Relaxed surfaces of Ti3Pt23Mg2 (R-3m)

Miller indices refer to the conventional cell with roughly a = 5.5 Å, c = 47.7 Å. A slab's termination, or an adsorbate's site, needn't be the most stable one. Unless it was free, the lattice is the bulk crystal's, which may come from another functional.

A (0001) slab (2 Mg, 23 Pt and 3 Ti atoms), relaxed in RPBE:
28
Lattice="5.6171 0 0 -2.8086 4.8646 0 0 0 28.4928" pbc="T T F"
Pt 0 0 7.359
Pt -1.403 2.433 7.393
Pt 1.403 2.433 7.393
Pt 0 4.863 7.393
Mg 0 3.243 9.62
Pt 1.408 0.813 9.731
Pt 4.209 0.813 9.731
Pt 2.809 3.239 9.731
Ti 2.809 1.622 11.87
Pt 0 1.605 12.003
Pt -1.419 4.062 12.003
Pt 1.419 4.062 12.003
Ti 0 0 14.246
Pt 2.809 0 14.246
Pt -1.404 2.432 14.246
Pt 1.404 2.432 14.246
Pt 1.39 0.802 16.489
Pt 4.228 0.802 16.489
Pt 2.809 3.26 16.489
Ti 0 3.243 16.623
Pt 0 1.626 18.762
Pt -1.401 4.052 18.762
Pt 1.401 4.052 18.762
Mg 2.809 1.622 18.873
Pt 0 0 21.134
Pt 2.809 0.001 21.1
Pt 1.406 2.432 21.1
Pt 4.212 2.432 21.1

A (0001) slab with H added as an adsorbate (1 H, 6 Mg, 69 Pt and 9 Ti atoms), relaxed in RPBE with the first 48 atoms held:
85
Lattice="0 9.7292 0 -8.4257 4.8646 0 0 0 28.4928" pbc="T T F"
Pt 0 0 6.109
Pt -4.214 2.433 6.143
Pt -1.403 2.433 6.143
Pt -5.617 4.863 6.143
Pt -2.809 4.865 6.109
Pt 0 4.863 6.143
Pt -7.023 7.298 6.143
Pt -4.212 7.298 6.143
Pt -1.406 7.298 6.143
Pt -5.617 9.729 6.109
Pt -2.809 9.728 6.143
Pt -7.02 12.162 6.143
Mg -5.617 3.243 8.37
Mg 0 3.243 8.37
Mg -2.809 8.108 8.37
Pt -1.408 0.813 8.481
Pt -2.809 3.239 8.481
Pt -7.018 5.678 8.481
Pt -4.217 5.678 8.481
Pt -1.401 5.678 8.481
Pt -5.617 8.103 8.481
Pt 0 8.103 8.481
Pt -7.025 10.542 8.481
Pt -4.209 10.542 8.481
Ti -2.809 1.622 10.62
Ti -5.617 6.486 10.62
Ti 0 6.486 10.62
Pt 0 1.605 10.753
Pt -7.036 4.062 10.753
Pt -4.198 4.062 10.753
Pt -1.419 4.062 10.753
Pt -2.809 6.469 10.753
Pt -7.007 8.927 10.753
Pt -4.228 8.927 10.753
Pt -1.39 8.927 10.753
Pt -5.617 11.334 10.753
Ti 0 0 12.996
Pt -4.213 2.432 12.996
Pt -1.404 2.432 12.996
Pt -5.617 4.865 12.996
Ti -2.809 4.865 12.996
Pt 0 4.865 12.996
Pt -7.021 7.297 12.996
Pt -4.213 7.297 12.996
Pt -1.404 7.297 12.996
Ti -5.617 9.729 12.996
Pt -2.809 9.729 12.996
Pt -7.021 12.161 12.996
Pt -1.392 0.804 15.247
Pt -2.808 3.26 15.242
Pt -7.037 5.663 15.242
Pt -4.198 5.667 15.24
Pt -1.422 5.67 15.235
Pt -5.621 8.126 15.235
Pt -7.007 10.531 15.24
Pt -4.227 10.531 15.242
Pt -8.423 12.992 15.242
Ti -5.614 3.241 15.373
Ti -0.001 3.242 15.378
Ti -2.809 8.109 15.378
Pt -0.005 1.632 17.522
Pt -7.027 4.057 17.52
Pt -4.22 4.05 17.512
Pt -1.401 4.052 17.513
Pt -2.806 6.49 17.511
Pt -7.023 8.914 17.511
Pt -4.21 8.916 17.513
Pt -1.416 8.917 17.522
Pt -5.618 11.358 17.512
Mg -5.617 6.485 17.621
Mg -8.425 11.351 17.621
Mg -2.807 1.621 17.656
Pt -4.235 2.445 19.874
Pt -1.406 2.475 19.911
Pt -8.378 4.837 19.929
Pt -5.609 4.872 19.867
Pt -2.809 4.861 19.891
Pt -6.996 7.307 19.864
Pt -4.206 7.289 19.863
Pt -1.4 7.27 19.864
Pt -8.416 9.727 19.863
Pt -5.614 9.731 19.891
Pt -2.847 9.709 19.911
Pt -7.023 12.151 19.867
H -1.389 0.802 20.739

A (0001) slab with H added as an adsorbate (1 H, 6 Mg, 69 Pt and 9 Ti atoms), relaxed in RPBE with the first 48 atoms held:
85
Lattice="0 9.7292 0 -8.4257 4.8646 0 0 0 28.4928" pbc="T T F"
Pt 0 0 6.109
Pt -4.214 2.433 6.143
Pt -1.403 2.433 6.143
Pt -5.617 4.863 6.143
Pt -2.809 4.865 6.109
Pt 0 4.863 6.143
Pt -7.023 7.298 6.143
Pt -4.212 7.298 6.143
Pt -1.406 7.298 6.143
Pt -5.617 9.729 6.109
Pt -2.809 9.728 6.143
Pt -7.02 12.162 6.143
Mg -5.617 3.243 8.37
Mg 0 3.243 8.37
Mg -2.809 8.108 8.37
Pt -1.408 0.813 8.481
Pt -2.809 3.239 8.481
Pt -7.018 5.678 8.481
Pt -4.217 5.678 8.481
Pt -1.401 5.678 8.481
Pt -5.617 8.103 8.481
Pt 0 8.103 8.481
Pt -7.025 10.542 8.481
Pt -4.209 10.542 8.481
Ti -2.809 1.622 10.62
Ti -5.617 6.486 10.62
Ti 0 6.486 10.62
Pt 0 1.605 10.753
Pt -7.036 4.062 10.753
Pt -4.198 4.062 10.753
Pt -1.419 4.062 10.753
Pt -2.809 6.469 10.753
Pt -7.007 8.927 10.753
Pt -4.228 8.927 10.753
Pt -1.39 8.927 10.753
Pt -5.617 11.334 10.753
Ti 0 0 12.996
Pt -4.213 2.432 12.996
Pt -1.404 2.432 12.996
Pt -5.617 4.865 12.996
Ti -2.809 4.865 12.996
Pt 0 4.865 12.996
Pt -7.021 7.297 12.996
Pt -4.213 7.297 12.996
Pt -1.404 7.297 12.996
Ti -5.617 9.729 12.996
Pt -2.809 9.729 12.996
Pt -7.021 12.161 12.996
Pt -2.81 3.26 15.238
Pt -4.197 5.667 15.238
Pt -1.419 5.666 15.238
Pt -5.616 8.125 15.238
Pt -7.007 10.53 15.238
Pt -4.228 10.532 15.238
Pt -1.388 0.801 15.251
Pt -7.038 5.666 15.251
Pt 0 8.127 15.251
Ti -5.611 3.239 15.355
Ti 0 3.25 15.355
Ti -2.815 8.104 15.355
Pt 0 1.632 17.536
Pt -7.013 4.049 17.536
Pt -1.399 4.044 17.505
Pt -4.224 4.054 17.505
Pt -2.802 6.496 17.505
Pt -7.027 8.908 17.505
Pt -4.202 8.919 17.505
Pt -1.413 8.913 17.536
Pt -5.623 11.36 17.505
Mg -2.81 1.622 17.623
Mg -5.616 6.487 17.623
Mg 0 6.485 17.623
Pt -4.214 2.433 19.857
Pt -1.414 2.444 19.862
Pt -5.602 4.867 19.862
Pt -2.809 4.865 19.878
Pt 0 4.864 19.857
Pt -7.011 7.309 19.862
Pt -4.212 7.297 19.857
Pt -1.409 7.282 19.862
Pt -5.617 9.729 19.878
Pt -2.824 9.732 19.862
Pt -7.016 12.147 19.862
Pt 0 0 19.963
H 0 0 21.514

A (0001) slab with OH added as an adsorbate (1 H, 6 Mg, 1 O, 69 Pt and 9 Ti atoms), relaxed in RPBE with the first 48 atoms held:
86
Lattice="0 9.7292 0 -8.4257 4.8646 0 0 0 28.4928" pbc="T T F"
Pt 0 0 6.109
Pt -4.214 2.433 6.143
Pt -1.403 2.433 6.143
Pt -5.617 4.863 6.143
Pt -2.809 4.865 6.109
Pt 0 4.863 6.143
Pt -7.023 7.298 6.143
Pt -4.212 7.298 6.143
Pt -1.406 7.298 6.143
Pt -5.617 9.729 6.109
Pt -2.809 9.728 6.143
Pt -7.02 12.162 6.143
Mg -5.617 3.243 8.37
Mg 0 3.243 8.37
Mg -2.809 8.108 8.37
Pt -1.408 0.813 8.481
Pt -2.809 3.239 8.481
Pt -7.018 5.678 8.481
Pt -4.217 5.678 8.481
Pt -1.401 5.678 8.481
Pt -5.617 8.103 8.481
Pt 0 8.103 8.481
Pt -7.025 10.542 8.481
Pt -4.209 10.542 8.481
Ti -2.809 1.622 10.62
Ti -5.617 6.486 10.62
Ti 0 6.486 10.62
Pt 0 1.605 10.753
Pt -7.036 4.062 10.753
Pt -4.198 4.062 10.753
Pt -1.419 4.062 10.753
Pt -2.809 6.469 10.753
Pt -7.007 8.927 10.753
Pt -4.228 8.927 10.753
Pt -1.39 8.927 10.753
Pt -5.617 11.334 10.753
Ti 0 0 12.996
Pt -4.213 2.432 12.996
Pt -1.404 2.432 12.996
Pt -5.617 4.865 12.996
Ti -2.809 4.865 12.996
Pt 0 4.865 12.996
Pt -7.021 7.297 12.996
Pt -4.213 7.297 12.996
Pt -1.404 7.297 12.996
Ti -5.617 9.729 12.996
Pt -2.809 9.729 12.996
Pt -7.021 12.161 12.996
Pt -2.803 3.258 15.244
Pt -7.034 5.67 15.246
Pt -4.197 5.665 15.242
Pt -1.414 5.662 15.242
Pt -5.618 8.122 15.246
Pt -7.003 10.532 15.233
Pt -4.225 10.531 15.239
Pt -1.388 10.528 15.232
Pt -8.423 12.988 15.239
Ti -8.416 8.102 15.393
Ti -2.797 8.108 15.378
Ti -5.612 12.964 15.378
Pt -4.211 4.047 17.513
Pt -1.385 4.043 17.516
Pt -8.386 6.486 17.543
Pt -2.801 6.487 17.51
Pt -7.002 8.884 17.541
Pt -4.198 8.91 17.512
Pt -1.4 8.927 17.505
Pt -5.623 11.342 17.507
Pt -7.008 13.774 17.513
Mg -2.795 1.619 17.617
Mg -5.611 6.482 17.647
Mg -8.416 11.34 17.616
Pt -1.393 7.291 19.849
Pt -1.413 2.428 19.86
Pt -5.601 4.848 19.857
Pt -2.799 4.858 19.887
Pt -0.001 4.871 19.862
Pt -7.03 7.304 19.946
Pt -4.189 7.289 19.853
Pt -5.594 9.749 19.895
Pt -2.798 9.73 19.861
Pt -0.008 9.697 19.887
Pt -7.018 12.151 19.862
Pt -4.204 12.152 19.85
O -6.744 7.03 21.941
H -6.191 7.777 22.24

A (0001) slab with OH added as an adsorbate (1 H, 6 Mg, 1 O, 69 Pt and 9 Ti atoms), relaxed in RPBE with the first 48 atoms held:
86
Lattice="0 9.7292 0 -8.4257 4.8646 0 0 0 28.4928" pbc="T T F"
Pt 0 0 6.109
Pt -4.214 2.433 6.143
Pt -1.403 2.433 6.143
Pt -5.617 4.863 6.143
Pt -2.809 4.865 6.109
Pt 0 4.863 6.143
Pt -7.023 7.298 6.143
Pt -4.212 7.298 6.143
Pt -1.406 7.298 6.143
Pt -5.617 9.729 6.109
Pt -2.809 9.728 6.143
Pt -7.02 12.162 6.143
Mg -5.617 3.243 8.37
Mg 0 3.243 8.37
Mg -2.809 8.108 8.37
Pt -1.408 0.813 8.481
Pt -2.809 3.239 8.481
Pt -7.018 5.678 8.481
Pt -4.217 5.678 8.481
Pt -1.401 5.678 8.481
Pt -5.617 8.103 8.481
Pt 0 8.103 8.481
Pt -7.025 10.542 8.481
Pt -4.209 10.542 8.481
Ti -2.809 1.622 10.62
Ti -5.617 6.486 10.62
Ti 0 6.486 10.62
Pt 0 1.605 10.753
Pt -7.036 4.062 10.753
Pt -4.198 4.062 10.753
Pt -1.419 4.062 10.753
Pt -2.809 6.469 10.753
Pt -7.007 8.927 10.753
Pt -4.228 8.927 10.753
Pt -1.39 8.927 10.753
Pt -5.617 11.334 10.753
Ti 0 0 12.996
Pt -4.213 2.432 12.996
Pt -1.404 2.432 12.996
Pt -5.617 4.865 12.996
Ti -2.809 4.865 12.996
Pt 0 4.865 12.996
Pt -7.021 7.297 12.996
Pt -4.213 7.297 12.996
Pt -1.404 7.297 12.996
Ti -5.617 9.729 12.996
Pt -2.809 9.729 12.996
Pt -7.021 12.161 12.996
Pt -2.819 3.26 15.249
Pt -7.038 5.666 15.239
Pt -4.203 5.663 15.247
Pt -1.419 5.66 15.241
Pt -5.623 8.122 15.247
Pt -0.003 8.121 15.229
Pt -7.012 10.522 15.249
Pt -4.233 10.535 15.241
Pt -1.395 10.53 15.229
Ti -5.61 3.242 15.388
Ti -8.424 8.114 15.388
Ti -2.804 8.111 15.367
Pt -1.397 4.046 17.513
Pt -7.011 4.055 17.509
Pt -8.419 6.495 17.509
Pt -2.792 6.496 17.504
Pt -4.195 8.928 17.504
Pt -1.398 8.922 17.487
Pt -5.62 11.361 17.513
Mg -2.806 1.639 17.616
Pt -4.238 4.09 17.573
Mg -5.611 6.49 17.629
Pt -7.003 8.879 17.573
Mg -8.409 11.344 17.616
Pt -4.122 7.35 19.823
Pt -0.026 9.714 19.849
Pt -4.176 2.451 19.866
Pt -1.376 2.454 19.864
Pt -5.545 4.907 19.901
Pt -2.737 4.89 19.905
Pt -6.948 7.338 19.901
Pt -1.354 7.307 19.855
Pt -8.391 9.752 19.866
Pt -5.56 9.779 19.905
Pt -2.775 9.767 19.855
Pt -6.989 12.175 19.864
O -6.255 6.118 21.629
H -7.051 5.658 21.965
